Relaxed crystal structures

LuMnO3 (P63cm), relaxed in r2SCAN+U:
{"group": "P6_3cm", "cell": {"a": 6.03, "c": 11.391}, "sites": [["Lu", "2a", 0, 0, 0], ["Lu", "4b", "1/3", "2/3", 0.0462], ["Mn", "6c", 0.3335, 0, 0.2762], ["O", "2a", 0, 0, 0.3022], ["O", "4b", "1/3", "2/3", 0.2541], ["O", "6c", 0.3039, 0, 0.1117], ["O", "6c", 0.3625, 0, 0.4402]]}

SrMnO3 (P63/mmc), relaxed in r2SCANh:
{"group": "P6_3/mmc", "cell": {"a": 5.428, "c": 9.027}, "sites": [["Sr", "2a", 0, 0, 0], ["Sr", "2c", "1/3", "2/3", 0.25], ["Mn", "4f", "1/3", "2/3", 0.6131], ["O", "6g", 0.5, 0, 0], ["O", "6h", 0.1816, 0.3632, 0.75]]}
